Relaxed point defects in CaScPt (I4/mmm)

Each is one defect in a periodic cell, named by the atoms that it adds and removes. Nearby atoms may have rearranged, and its site needn't be the most stable one. Unless it was free, the lattice is the bulk crystal's, which may come from another functional.

One interstitial H atom (Ca4HPt4Sc4), relaxed in r2SCAN with the lattice free:
13
Lattice="-4.3978 4.3978 0 8.7924 -0.0031 0 -6.5967 6.5967 -7.4092" pbc="T T T"
Sc -6.672 8.724 -7.401
H -4.457 8.726 -7.401
Sc -2.241 8.727 -7.401
Sc -8.856 10.908 -7.401
Sc -4.455 10.941 -7.401
Pt -2.258 6.527 -5.741
Pt 2.139 6.525 -5.73
Ca -0.059 4.328 -4.7
Ca 4.337 4.327 -4.727
Ca -2.258 6.527 -2.692
Ca 2.139 6.525 -2.666
Pt -0.059 4.328 -1.651
Pt 4.337 4.327 -1.662
